Relaxed point defects in ZnMg11Se12 (P3m1)

Each is one defect in a periodic cell, named by the atoms that it adds and removes. Nearby atoms may have rearranged, and its site needn't be the most stable one. Unless it was free, the lattice is the bulk crystal's, which may come from another functional.

Mg in place of one Se atom (Mg34Se35Zn3, charge -2), loosely relaxed in r2SCAN+rVV10:
72
Lattice="-5.7412 -9.9441 0 -11.4825 0 0 0 0 -12.7431" pbc="T T T"
Mg -13.478 -7.779 -12.732
Mg -9.5 -7.776 -12.729
Mg -7.67 -4.427 -12.687
Mg -3.805 -4.43 -12.684
Mg -11.48 -4.344 -12.732
Mg -5.739 -1.077 -12.683
Zn -5.791 -7.457 -12.552
Zn -9.371 -1.28 -12.559
Zn -2.141 -1.242 -12.61
Mg -5.744 -9.932 -12.364
Se -11.487 -6.63 -11.175
Se -5.728 -3.307 -11.119
Se -13.274 -9.889 -11.041
Se -9.691 -9.884 -11.025
Se -15.205 -6.545 -11.03
Se -7.757 -6.525 -11.033
Se -13.401 -3.453 -11.032
Se -9.534 -3.454 -11.047
Mg -5.736 -7.739 -9.773
Mg -9.582 -1.091 -9.787
Mg -1.893 -1.093 -9.811
Mg -13.343 -7.703 -9.524
Mg -9.628 -7.696 -9.525
Mg -11.476 -4.487 -9.527
Mg -7.653 -4.412 -9.486
Mg -3.815 -4.422 -9.486
Mg -5.742 -1.086 -9.488
Se -15.35 -8.863 -8.057
Se -7.613 -8.858 -8.082
Se -11.484 -2.162 -8.08
Se -11.486 -8.799 -7.874
Se -13.363 -5.538 -7.878
Se -9.602 -5.542 -7.88
Se -5.75 -5.522 -7.939
Se -7.658 -2.208 -7.949
Se -3.832 -2.21 -7.935
Mg -5.737 -7.757 -6.423
Mg -9.587 -1.092 -6.425
Mg -1.89 -1.088 -6.434
Mg -13.413 -7.741 -6.342
Mg -9.555 -7.738 -6.34
Mg -11.478 -4.399 -6.342
Mg -7.642 -4.41 -6.343
Mg -3.845 -4.408 -6.345
Mg -5.741 -1.123 -6.344
Se -17.215 -9.942 -4.838
Se -7.629 -6.618 -4.806
Se -3.839 -6.613 -4.8
Se -9.542 -3.298 -4.799
Se -1.928 -3.299 -4.801
Se -7.649 -0.023 -4.797
Se -3.823 -0.018 -4.806
Se -11.485 -6.628 -4.716
Se -5.742 -3.315 -4.705
Mg -13.409 -7.741 -3.177
Mg -9.556 -7.742 -3.183
Mg -11.479 -4.409 -3.183
Mg -5.735 -7.747 -3.108
Mg -7.688 -4.435 -3.142
Mg -3.798 -4.437 -3.147
Mg -9.577 -1.094 -3.105
Mg -5.744 -1.07 -3.146
Mg -1.903 -1.1 -3.122
Se -15.263 -8.809 -1.703
Se -7.701 -8.812 -1.71
Se -11.482 -2.272 -1.708
Se -11.483 -8.839 -1.569
Se -13.398 -5.524 -1.568
Se -9.575 -5.534 -1.572
Se -5.752 -5.528 -1.524
Se -7.666 -2.212 -1.518
Se -3.84 -2.214 -1.541

Mg in place of one Se atom (Mg34Se35Zn3, charge -4), loosely relaxed in r2SCAN+rVV10:
72
Lattice="-5.7412 -9.9441 0 -11.4825 0 0 0 0 -12.7431" pbc="T T T"
Mg -13.49 -7.792 -12.715
Mg -9.46 -7.797 -12.711
Zn -5.74 -7.556 -12.693
Mg -7.676 -4.448 -12.653
Mg -3.8 -4.45 -12.653
Mg -11.475 -4.305 -12.715
Zn -9.376 -1.203 -12.691
Zn -2.138 -1.233 -12.692
Mg -5.74 -1.073 -12.659
Mg -0.027 -0.043 -12.273
Se -11.47 -6.635 -11.166
Se -5.727 -3.312 -11.118
Se -13.305 -9.898 -11.008
Se -9.651 -9.901 -10.989
Se -15.223 -6.589 -10.997
Se -7.721 -6.583 -11.004
Se -13.39 -3.43 -10.993
Se -9.549 -3.423 -11.014
Mg -5.736 -8.119 -9.941
Mg -1.617 -0.952 -9.904
Mg -9.872 -0.944 -9.938
Mg -13.34 -7.709 -9.504
Mg -9.61 -7.706 -9.503
Mg -11.469 -4.49 -9.505
Mg -7.665 -4.439 -9.471
Mg -3.811 -4.441 -9.463
Mg -5.744 -1.089 -9.467
Se -15.299 -8.831 -7.941
Se -11.487 -8.802 -7.855
Se -7.672 -8.839 -7.938
Se -13.363 -5.556 -7.853
Se -9.605 -5.557 -7.862
Se -5.744 -5.514 -7.919
Se -11.488 -2.244 -7.933
Se -7.651 -2.222 -7.942
Se -3.841 -2.224 -7.926
Mg -9.574 -1.105 -6.451
Mg -5.741 -7.745 -6.449
Mg -5.744 -1.159 -6.352
Mg -1.913 -1.11 -6.44
Mg -13.442 -7.763 -6.339
Mg -9.526 -7.767 -6.335
Mg -11.485 -4.383 -6.335
Mg -7.61 -4.398 -6.349
Mg -3.874 -4.398 -6.344
Se -7.625 -6.595 -4.792
Se -3.846 -6.594 -4.787
Se -9.514 -3.321 -4.798
Se -1.959 -3.318 -4.786
Se -11.477 -0.008 -4.833
Se -7.624 -0.044 -4.796
Se -3.851 -0.045 -4.79
Se -11.477 -6.636 -4.721
Se -5.742 -3.315 -4.692
Mg -13.376 -7.727 -3.2
Mg -9.582 -7.731 -3.197
Mg -11.481 -4.452 -3.199
Mg -5.74 -7.761 -3.131
Mg -7.678 -4.442 -3.137
Mg -3.806 -4.446 -3.137
Mg -9.581 -1.103 -3.13
Mg -5.748 -1.081 -3.139
Mg -1.905 -1.107 -3.12
Se -15.193 -8.778 -1.805
Se -7.764 -8.782 -1.806
Se -11.48 -2.347 -1.814
Se -11.483 -8.844 -1.55
Se -13.403 -5.532 -1.541
Se -9.571 -5.535 -1.549
Se -5.742 -5.518 -1.534
Se -7.638 -2.229 -1.542
Se -3.867 -2.236 -1.543

Mg in place of one Se atom (Mg34Se35Zn3, charge +3, atomic moments summing to 0.3 μB), loosely relaxed in r2SCAN+rVV10:
72
Lattice="-5.7412 -9.9441 0 -11.4825 0 0 0 0 -12.7431" pbc="T T T"
Mg -13.386 -7.728 -12.741
Mg -9.596 -7.723 -12.733
Zn -5.755 -7.097 -12.672
Mg -11.485 -4.454 -12.724
Zn -9.051 -1.45 -12.683
Zn -2.418 -1.416 -12.645
Se -5.735 -3.312 -11.161
Se -7.69 -0.025 -11.155
Se -11.492 -6.64 -11.119
Se -7.643 -6.627 -11.133
Se -3.852 -6.635 -11.142
Se -9.559 -3.31 -11.125
Se -1.918 -3.315 -11.128
Se -3.821 -0.012 -11.142
Mg -13.391 -7.732 -9.497
Mg -9.595 -7.728 -9.498
Mg -5.75 -7.587 -9.458
Mg -11.488 -4.453 -9.491
Mg -7.619 -4.401 -9.501
Mg -3.871 -4.401 -9.498
Mg -9.444 -1.189 -9.452
Mg -5.749 -1.151 -9.504
Mg -2.042 -1.18 -9.46
Se -15.354 -8.866 -8.028
Se -11.493 -8.856 -7.968
Se -7.622 -8.861 -8.035
Se -13.415 -5.523 -7.961
Se -9.565 -5.523 -7.962
Se -11.485 -2.171 -8.029
Se -5.748 -5.5 -7.903
Se -7.637 -2.226 -7.899
Se -3.852 -2.222 -7.904
Mg -13.405 -7.738 -6.363
Mg -9.559 -7.739 -6.364
Mg -11.482 -4.408 -6.359
Mg -5.736 -7.751 -6.331
Mg -7.66 -4.421 -6.326
Mg -3.821 -4.419 -6.327
Mg -9.583 -1.091 -6.328
Mg -5.74 -1.098 -6.33
Mg -1.893 -1.094 -6.332
Se -13.407 -9.922 -4.759
Se -9.54 -9.925 -4.762
Se -15.299 -6.646 -4.761
Se -11.476 -6.628 -4.788
Se -7.652 -6.648 -4.761
Se -13.361 -3.296 -4.751
Se -9.588 -3.298 -4.751
Se -17.219 -9.939 -4.736
Se -5.729 -3.308 -4.725
Mg -13.369 -7.714 -3.206
Mg -9.591 -7.716 -3.203
Mg -5.734 -7.734 -3.151
Mg -11.477 -4.452 -3.202
Mg -7.713 -4.45 -3.231
Mg -3.759 -4.444 -3.229
Mg -5.731 -1.03 -3.231
Mg -9.568 -1.084 -3.149
Mg -1.896 -1.085 -3.144
Se -11.49 -8.837 -1.578
Se -13.396 -5.523 -1.576
Se -9.575 -5.522 -1.57
Se -5.746 -5.458 -1.646
Se -7.605 -2.242 -1.648
Se -3.856 -2.224 -1.633
Se -15.355 -8.849 -1.477
Se -7.622 -8.841 -1.462
Se -11.468 -2.157 -1.424
Mg -5.739 -9.913 -0.081
Mg -7.658 -4.42 -0.004
Mg -3.822 -4.416 -0.01
Mg -5.741 -1.101 -0.012

Mg in place of one Se atom (Mg34Se35Zn3, charge +1, atomic moments summing to 0.6 μB), loosely relaxed in r2SCAN+rVV10:
72
Lattice="-5.7412 -9.9441 0 -11.4825 0 0 0 0 -12.7431" pbc="T T T"
Mg -9.551 -7.727 -12.739
Mg -11.467 -4.409 -12.735
Mg -7.669 -4.428 -12.723
Zn -5.737 -7.285 -12.546
Zn -9.151 -1.344 -12.503
Mg -17.084 -9.889 -12.445
Se -5.72 -3.303 -11.151
Se -1.897 -3.259 -11.174
Se -3.765 -0.015 -11.178
Se -13.281 -9.92 -11.097
Se -15.24 -6.553 -11.104
Se -11.474 -6.626 -11.139
Se -7.69 -6.568 -11.095
Se -9.529 -3.393 -11.086
Mg -5.729 -7.702 -9.604
Mg -9.536 -1.109 -9.598
Mg -13.359 -7.712 -9.509
Mg -9.574 -7.707 -9.521
Mg -11.464 -4.444 -9.514
Mg -7.619 -4.405 -9.495
Mg -3.832 -4.384 -9.519
Mg -5.706 -1.128 -9.518
Mg -1.952 -1.127 -9.548
Se -15.338 -8.853 -8.028
Se -7.621 -8.853 -8.036
Se -11.46 -8.831 -7.954
Se -13.382 -5.51 -7.953
Se -11.479 -2.174 -8.028
Se -9.574 -5.527 -7.911
Se -5.742 -5.522 -7.939
Se -7.656 -2.211 -7.937
Se -3.831 -2.212 -7.937
Mg -13.393 -7.732 -6.354
Mg -5.747 -7.745 -6.368
Mg -3.842 -4.43 -6.353
Mg -9.581 -1.1 -6.361
Mg -5.761 -1.108 -6.354
Mg -1.899 -1.093 -6.372
Mg -9.565 -7.728 -6.343
Mg -11.476 -4.417 -6.34
Mg -7.656 -4.416 -6.332
Se -13.417 -9.94 -4.778
Se -11.491 -6.633 -4.751
Se -3.839 -6.643 -4.785
Se -1.924 -3.314 -4.789
Se -3.837 -0.004 -4.795
Se -0.005 0 -4.779
Se -7.646 -6.646 -4.748
Se -9.589 -3.29 -4.735
Se -5.761 -3.321 -4.723
Mg -9.574 -7.76 -3.18
Mg -13.42 -7.74 -3.183
Mg -3.804 -4.483 -3.211
Mg -11.516 -4.411 -3.178
Mg -7.712 -4.444 -3.18
Mg -1.934 -1.106 -3.194
Mg -5.79 -1.045 -3.209
Mg -5.752 -7.779 -3.106
Mg -9.621 -1.077 -3.09
Se -3.918 -2.256 -1.651
Se -15.323 -8.831 -1.573
Se -11.491 -8.84 -1.58
Se -13.406 -5.524 -1.579
Se -9.588 -5.53 -1.581
Se -5.766 -5.539 -1.556
Se -7.681 -8.914 -1.53
Se -11.581 -2.178 -1.513
Se -7.686 -2.214 -1.55
Zn -2.297 -1.331 -0.1
Mg -13.408 -7.742 -0.005
Mg -3.824 -4.416 -0.001
Mg -5.734 -1.098 0

Mg in place of one Se atom (Mg34Se35Zn3, charge -1, atomic moments summing to 0.6 μB), relaxed in r2SCAN+rVV10:
72
Lattice="-5.7412 -9.9441 0 -11.4825 0 0 0 0 -12.7431" pbc="T T T"
Mg -13.458 -7.773 -12.738
Mg -7.666 -4.425 -12.696
Mg -3.815 -4.427 -12.71
Zn -2.206 -1.282 -12.677
Mg -5.744 -1.085 -12.707
Zn -5.777 -7.414 -12.521
Zn -9.314 -1.298 -12.507
Mg -17.171 -9.918 -12.424
Se -11.479 -6.628 -11.169
Se -13.249 -9.899 -11.054
Se -9.589 -9.911 -11.098
Se -15.206 -6.527 -11.056
Se -9.521 -3.457 -11.051
Se -13.377 -3.351 -11.101
Se -5.715 -3.3 -11.125
Se -7.742 -6.525 -11.047
Mg -5.734 -7.728 -9.722
Mg -9.572 -1.094 -9.74
Mg -1.939 -1.118 -9.638
Mg -13.342 -7.704 -9.527
Mg -9.604 -7.691 -9.529
Mg -11.46 -4.473 -9.529
Mg -7.636 -4.409 -9.485
Mg -3.812 -4.399 -9.505
Mg -5.715 -1.096 -9.505
Se -15.34 -8.854 -8.055
Se -7.619 -8.853 -8.06
Se -11.479 -2.171 -8.059
Se -11.469 -8.811 -7.909
Se -13.366 -5.525 -7.913
Se -9.591 -5.536 -7.882
Se -5.736 -5.521 -7.941
Se -7.654 -2.202 -7.947
Se -3.827 -2.208 -7.939
Mg -5.74 -7.752 -6.403
Mg -9.584 -1.093 -6.403
Mg -1.89 -1.089 -6.395
Mg -13.4 -7.736 -6.349
Mg -9.562 -7.731 -6.34
Mg -11.477 -4.411 -6.341
Mg -7.645 -4.41 -6.338
Mg -3.838 -4.422 -6.347
Mg -5.753 -1.111 -6.347
Se -5.739 -9.942 -4.822
Se -7.636 -6.624 -4.787
Se -3.843 -6.628 -4.796
Se -9.557 -3.298 -4.781
Se -1.933 -3.308 -4.804
Se -7.664 -0.013 -4.79
Se -3.833 -0.014 -4.807
Se -11.489 -6.63 -4.728
Se -5.744 -3.314 -4.71
Mg -9.569 -7.75 -3.186
Mg -13.427 -7.748 -3.174
Mg -3.802 -4.459 -3.167
Mg -11.5 -4.41 -3.184
Mg -7.69 -4.433 -3.151
Mg -5.768 -1.061 -3.165
Mg -5.758 -7.762 -3.099
Mg -9.604 -1.1 -3.089
Mg -1.916 -1.103 -3.148
Se -15.302 -8.826 -1.656
Se -7.725 -8.844 -1.677
Se -11.527 -2.265 -1.671
Se -11.496 -8.843 -1.573
Se -13.409 -5.532 -1.571
Se -9.577 -5.529 -1.584
Se -3.862 -2.224 -1.568
Se -5.755 -5.538 -1.522
Se -7.678 -2.209 -1.517
Mg -9.512 -7.744 -0.003
Mg -11.459 -4.369 -0.002

Mg in place of one Se atom (Mg34Se35Zn3, charge -3, atomic moments summing to 0.4 μB), loosely relaxed in r2SCAN+rVV10:
72
Lattice="-5.7412 -9.9441 0 -11.4825 0 0 0 0 -12.7431" pbc="T T T"
Mg -13.474 -7.784 -12.717
Mg -9.479 -7.788 -12.717
Mg -7.672 -4.442 -12.665
Mg -3.801 -4.443 -12.666
Mg -11.477 -4.33 -12.719
Mg -5.738 -1.083 -12.667
Zn -5.751 -7.511 -12.645
Zn -9.362 -1.232 -12.637
Zn -2.145 -1.243 -12.648
Mg -0.022 -0.026 -12.313
Se -11.474 -6.637 -11.169
Se -5.724 -3.316 -11.115
Se -13.287 -9.897 -11.023
Se -9.673 -9.898 -11.002
Se -15.214 -6.573 -11.012
Se -7.738 -6.562 -11.017
Se -13.396 -3.445 -11.008
Se -9.544 -3.441 -11.027
Mg -5.737 -7.978 -9.891
Mg -9.762 -1.001 -9.888
Mg -1.732 -1.013 -9.873
Mg -13.334 -7.706 -9.512
Mg -9.622 -7.701 -9.511
Mg -11.472 -4.499 -9.514
Mg -7.659 -4.432 -9.475
Mg -3.814 -4.438 -9.469
Mg -5.745 -1.096 -9.471
Se -7.65 -8.852 -8.005
Se -15.318 -8.85 -8
Se -11.484 -2.217 -8.003
Se -11.489 -8.808 -7.86
Se -13.366 -5.553 -7.86
Se -9.603 -5.551 -7.867
Se -5.744 -5.522 -7.929
Se -7.653 -2.222 -7.942
Se -3.842 -2.225 -7.927
Mg -5.739 -7.754 -6.447
Mg -9.578 -1.106 -6.446
Mg -1.906 -1.109 -6.442
Mg -13.427 -7.757 -6.339
Mg -9.54 -7.76 -6.338
Mg -11.484 -4.394 -6.338
Mg -7.617 -4.406 -6.346
Mg -3.865 -4.407 -6.345
Mg -5.744 -1.152 -6.346
Se -7.629 -6.612 -4.796
Se -3.841 -6.607 -4.791
Se -9.529 -3.318 -4.798
Se -1.947 -3.316 -4.79
Se -11.476 -0.007 -4.843
Se -7.636 -0.037 -4.792
Se -3.838 -0.037 -4.793
Se -11.48 -6.635 -4.716
Se -5.737 -3.319 -4.69
Mg -13.392 -7.738 -3.186
Mg -9.57 -7.741 -3.188
Mg -11.482 -4.433 -3.188
Mg -5.737 -7.763 -3.132
Mg -7.683 -4.443 -3.142
Mg -3.799 -4.447 -3.141
Mg -9.584 -1.102 -3.129
Mg -5.746 -1.078 -3.141
Mg -1.898 -1.107 -3.125
Se -7.732 -8.8 -1.758
Se -11.479 -2.314 -1.757
Se -15.225 -8.797 -1.746
Se -11.485 -8.851 -1.556
Se -13.404 -5.532 -1.554
Se -9.568 -5.534 -1.562
Se -5.745 -5.53 -1.531
Se -7.655 -2.222 -1.53
Se -3.846 -2.225 -1.54

Zn in place of one Se atom (Mg33Se35Zn4, charge +2), relaxed in r2SCAN+rVV10:
72
Lattice="-5.7412 -9.9441 0 -11.4825 0 0 0 0 -12.7431" pbc="T T T"
Mg -9.582 -7.727 -12.734
Mg -11.478 -4.428 -12.731
Mg -7.653 -4.426 -12.739
Zn -0.024 -0.031 -11.692
Se -3.866 -6.662 -11.17
Se -7.619 -6.649 -11.165
Se -9.555 -3.283 -11.16
Se -1.917 -3.283 -11.164
Se -7.697 -0.037 -11.177
Se -3.794 -0.032 -11.172
Se -11.486 -6.634 -11.135
Se -5.735 -3.322 -11.147
Mg -13.403 -7.741 -9.537
Mg -9.569 -7.736 -9.542
Mg -5.75 -7.616 -9.505
Mg -11.48 -4.426 -9.538
Mg -7.638 -4.419 -9.532
Mg -3.855 -4.417 -9.527
Mg -9.457 -1.188 -9.495
Mg -2.028 -1.179 -9.499
Mg -5.744 -1.148 -9.527
Se -15.349 -8.871 -8.025
Se -11.487 -8.862 -7.978
Se -7.626 -8.869 -8.034
Se -13.413 -5.528 -7.972
Se -9.565 -5.531 -7.971
Se -11.488 -2.181 -8.024
Se -5.747 -5.521 -7.92
Se -7.64 -2.232 -7.915
Se -3.844 -2.227 -7.916
Mg -5.74 -7.756 -6.357
Mg -13.396 -7.746 -6.371
Mg -9.564 -7.745 -6.371
Mg -11.479 -4.421 -6.368
Mg -9.573 -1.108 -6.351
Mg -7.657 -4.434 -6.344
Mg -3.825 -4.433 -6.344
Mg -5.74 -1.108 -6.344
Mg -1.904 -1.107 -6.35
Se -13.407 -9.938 -4.759
Se -9.545 -9.937 -4.76
Se -15.302 -6.659 -4.763
Se -7.649 -6.657 -4.761
Se -11.475 -6.638 -4.789
Se -13.364 -3.311 -4.754
Se -9.582 -3.31 -4.752
Se -11.475 -0.008 -4.755
Se -5.733 -3.325 -4.743
Mg -5.734 -7.766 -3.172
Mg -13.379 -7.734 -3.187
Mg -9.578 -7.734 -3.184
Mg -7.69 -4.452 -3.215
Mg -3.786 -4.451 -3.216
Mg -11.476 -4.446 -3.186
Mg -9.588 -1.098 -3.164
Mg -5.736 -1.071 -3.216
Mg -1.882 -1.099 -3.164
Se -11.484 -8.853 -1.582
Se -13.399 -5.528 -1.583
Se -9.572 -5.53 -1.581
Se -5.746 -5.499 -1.62
Se -7.622 -2.243 -1.622
Se -3.849 -2.231 -1.62
Se -15.366 -8.879 -1.451
Se -7.599 -8.878 -1.427
Se -11.481 -2.135 -1.413
Zn -5.744 -7.444 -0.109
Zn -9.283 -1.256 -0.11
Zn -2.188 -1.248 -0.093
Mg -13.385 -7.733 0
Mg -3.834 -4.423 -0.005
Mg -5.739 -1.126 -0.006

Zn in place of one Se atom (Mg33Se35Zn4, charge -2), relaxed in r2SCAN+rVV10:
72
Lattice="-5.7412 -9.9441 0 -11.4825 0 0 0 0 -12.7431" pbc="T T T"
Mg -7.687 -4.447 -12.711
Mg -3.792 -4.366 -12.726
Mg -5.665 -1.116 -12.724
Zn -5.947 -7.667 -12.399
Zn -9.576 -1.296 -12.387
Zn -16.959 -9.796 -11.165
Se -11.532 -6.664 -11.191
Se -9.511 -9.941 -11.117
Se -15.293 -6.613 -11.108
Se -7.773 -6.568 -11.079
Se -9.563 -3.454 -11.089
Se -13.355 -3.282 -11.12
Se -5.733 -3.323 -11.121
Se -7.612 -0.006 -11.107
Mg -1.802 -1.048 -9.663
Mg -13.416 -7.752 -9.561
Mg -9.657 -7.787 -9.574
Mg -11.559 -4.478 -9.575
Mg -3.767 -4.4 -9.563
Mg -5.68 -1.08 -9.564
Mg -5.807 -7.762 -9.507
Mg -7.649 -4.422 -9.517
Mg -9.619 -1.156 -9.507
Se -5.765 -5.548 -7.966
Se -7.679 -2.231 -7.968
Se -3.84 -2.226 -7.957
Se -15.317 -8.852 -7.902
Se -7.699 -8.853 -7.927
Se -11.523 -8.846 -7.94
Se -13.412 -5.569 -7.937
Se -9.625 -5.564 -7.949
Se -11.509 -2.254 -7.926
Mg -13.447 -7.775 -6.372
Mg -9.586 -7.775 -6.382
Mg -7.696 -4.453 -6.365
Mg -11.515 -4.426 -6.383
Mg -3.868 -4.434 -6.376
Mg -5.764 -1.146 -6.375
Mg -1.928 -1.124 -6.361
Mg -5.768 -7.782 -6.338
Mg -9.615 -1.121 -6.338
Se -11.506 -6.651 -4.791
Se -7.685 -6.631 -4.795
Se -3.871 -6.604 -4.806
Se -9.573 -3.355 -4.795
Se -5.812 -3.365 -4.76
Se -1.983 -3.354 -4.819
Se -7.648 -0.068 -4.81
Se -3.882 -0.055 -4.815
Se -0.036 -0.032 -4.781
Mg -13.385 -7.739 -3.259
Mg -9.621 -7.771 -3.234
Mg -11.533 -4.457 -3.232
Mg -3.899 -4.45 -3.153
Mg -5.798 -1.168 -3.153
Mg -5.792 -7.72 -3.142
Mg -7.704 -4.456 -3.122
Mg -9.574 -1.171 -3.142
Mg -2.052 -1.196 -3.095
Se -7.772 -8.865 -1.766
Se -15.231 -8.805 -1.846
Se -11.554 -2.3 -1.765
Se -11.516 -8.864 -1.608
Se -13.428 -5.559 -1.606
Se -9.63 -5.57 -1.599
Se -3.939 -2.281 -1.637
Se -5.793 -5.617 -1.47
Se -7.754 -2.216 -1.472
Zn -17.184 -9.934 -0.739
Mg -13.488 -7.796 -0.03
Mg -9.558 -7.828 -0.005
Mg -11.547 -4.369 -0.01

Zn in place of one Se atom (Mg33Se35Zn4, charge -4), relaxed in r2SCAN+rVV10:
72
Lattice="-5.7412 -9.9441 0 -11.4825 0 0 0 0 -12.7431" pbc="T T T"
Mg -13.488 -7.782 -12.715
Mg -9.481 -7.783 -12.716
Mg -7.667 -4.426 -12.668
Mg -3.806 -4.43 -12.662
Mg -11.483 -4.316 -12.718
Mg -5.737 -1.077 -12.665
Zn -11.478 -0.007 -11.458
Se -11.474 -6.626 -11.174
Se -7.717 -6.574 -11.059
Se -9.553 -3.4 -11.066
Se -5.727 -3.306 -11.111
Se -13.311 -9.893 -11.048
Se -9.645 -9.894 -11.03
Se -15.228 -6.582 -11.033
Se -13.391 -3.411 -11.031
Mg -5.737 -7.933 -9.827
Mg -9.727 -1.007 -9.832
Mg -1.744 -1.009 -9.837
Mg -13.354 -7.711 -9.544
Mg -9.598 -7.706 -9.548
Mg -11.472 -4.459 -9.549
Mg -7.686 -4.436 -9.522
Mg -3.789 -4.441 -9.506
Mg -5.743 -1.057 -9.511
Se -5.747 -5.525 -7.954
Se -7.665 -2.208 -7.968
Se -15.3 -8.824 -7.933
Se -11.489 -8.799 -7.876
Se -7.676 -8.829 -7.939
Se -13.368 -5.545 -7.875
Se -9.602 -5.541 -7.889
Se -11.486 -2.233 -7.936
Se -3.837 -2.212 -7.946
Mg -13.44 -7.755 -6.356
Mg -9.531 -7.755 -6.357
Mg -5.745 -7.739 -6.43
Mg -11.485 -4.374 -6.357
Mg -7.625 -4.401 -6.368
Mg -3.86 -4.401 -6.362
Mg -9.577 -1.1 -6.435
Mg -5.744 -1.137 -6.365
Mg -1.912 -1.102 -6.434
Se -17.219 -9.941 -4.825
Se -7.632 -6.585 -4.799
Se -3.843 -6.583 -4.793
Se -9.515 -3.316 -4.803
Se -1.96 -3.315 -4.795
Se -7.624 -0.038 -4.798
Se -3.852 -0.034 -4.797
Se -11.482 -6.627 -4.742
Se -5.741 -3.311 -4.719
Mg -13.377 -7.721 -3.202
Mg -9.598 -7.716 -3.204
Mg -11.484 -4.453 -3.205
Mg -9.562 -1.104 -3.152
Mg -1.924 -1.109 -3.153
Mg -5.74 -7.726 -3.147
Mg -7.647 -4.412 -3.113
Mg -3.837 -4.412 -3.11
Mg -5.744 -1.113 -3.111
Se -15.211 -8.78 -1.794
Se -7.763 -8.778 -1.806
Se -11.484 -2.333 -1.811
Se -11.488 -8.832 -1.569
Se -13.4 -5.528 -1.564
Se -9.578 -5.527 -1.575
Se -5.743 -5.549 -1.518
Se -7.681 -2.196 -1.519
Se -3.813 -2.197 -1.516
Zn -5.778 -7.985 -0.009
Zn -9.794 -0.998 -0.017
Zn -1.691 -0.982 -0.038

Zn in place of one Se atom (Mg33Se35Zn4, charge +1, atomic moments summing to 0.6 μB), relaxed in r2SCAN+rVV10:
72
Lattice="-5.7412 -9.9441 0 -11.4825 0 0 0 0 -12.7431" pbc="T T T"
Mg -13.422 -7.758 -12.74
Zn -5.855 -7.51 -12.729
Mg -11.476 -4.432 -12.741
Mg -7.656 -4.431 -12.724
Mg -3.823 -4.422 -12.737
Zn -9.375 -1.326 -12.686
Mg -5.727 -1.114 -12.737
Zn -16.907 -9.785 -11.764
Se -1.882 -3.249 -11.186
Se -3.739 -0.023 -11.192
Se -15.287 -6.598 -11.131
Se -11.487 -6.642 -11.145
Se -7.675 -6.59 -11.13
Se -9.531 -3.375 -11.124
Se -5.717 -3.314 -11.132
Se -7.59 -0.011 -11.127
Mg -9.569 -7.729 -9.55
Mg -5.743 -7.625 -9.585
Mg -9.461 -1.177 -9.58
Mg -13.388 -7.736 -9.538
Mg -11.474 -4.439 -9.544
Mg -7.629 -4.419 -9.515
Mg -3.818 -4.413 -9.532
Mg -1.998 -1.166 -9.528
Mg -5.714 -1.122 -9.531
Se -7.615 -8.865 -8.052
Se -15.35 -8.873 -8.039
Se -11.469 -8.845 -7.963
Se -13.387 -5.526 -7.957
Se -11.475 -2.178 -8.042
Se -9.575 -5.537 -7.941
Se -5.744 -5.518 -7.929
Se -7.641 -2.228 -7.925
Se -3.84 -2.227 -7.933
Mg -5.744 -7.754 -6.374
Mg -13.403 -7.749 -6.367
Mg -9.566 -7.739 -6.364
Mg -11.476 -4.425 -6.359
Mg -9.578 -1.109 -6.366
Mg -1.9 -1.106 -6.375
Mg -7.666 -4.433 -6.336
Mg -3.831 -4.44 -6.347
Mg -5.752 -1.109 -6.347
Se -15.318 -6.66 -4.767
Se -7.65 -6.656 -4.765
Se -11.492 -6.642 -4.77
Se -13.397 -3.322 -4.786
Se -9.586 -3.306 -4.752
Se -11.486 -0.011 -4.78
Se -7.679 -0.001 -4.76
Se -3.826 -0.008 -4.792
Se -5.751 -3.328 -4.726
Mg -9.585 -7.756 -3.187
Mg -13.413 -7.747 -3.176
Mg -7.7 -4.452 -3.179
Mg -3.81 -4.465 -3.194
Mg -11.509 -4.427 -3.18
Mg -5.764 -1.076 -3.194
Mg -1.92 -1.115 -3.196
Mg -5.749 -7.78 -3.137
Mg -9.612 -1.094 -3.12
Se -11.503 -8.849 -1.585
Se -13.41 -5.545 -1.584
Se -9.59 -5.539 -1.589
Se -5.763 -5.546 -1.556
Se -7.675 -2.226 -1.553
Se -3.869 -2.239 -1.615
Se -15.381 -8.88 -1.487
Se -7.676 -8.88 -1.539
Se -11.529 -2.198 -1.515
Zn -2.09 -1.211 -0.149
Mg -9.574 -7.732 -0.002
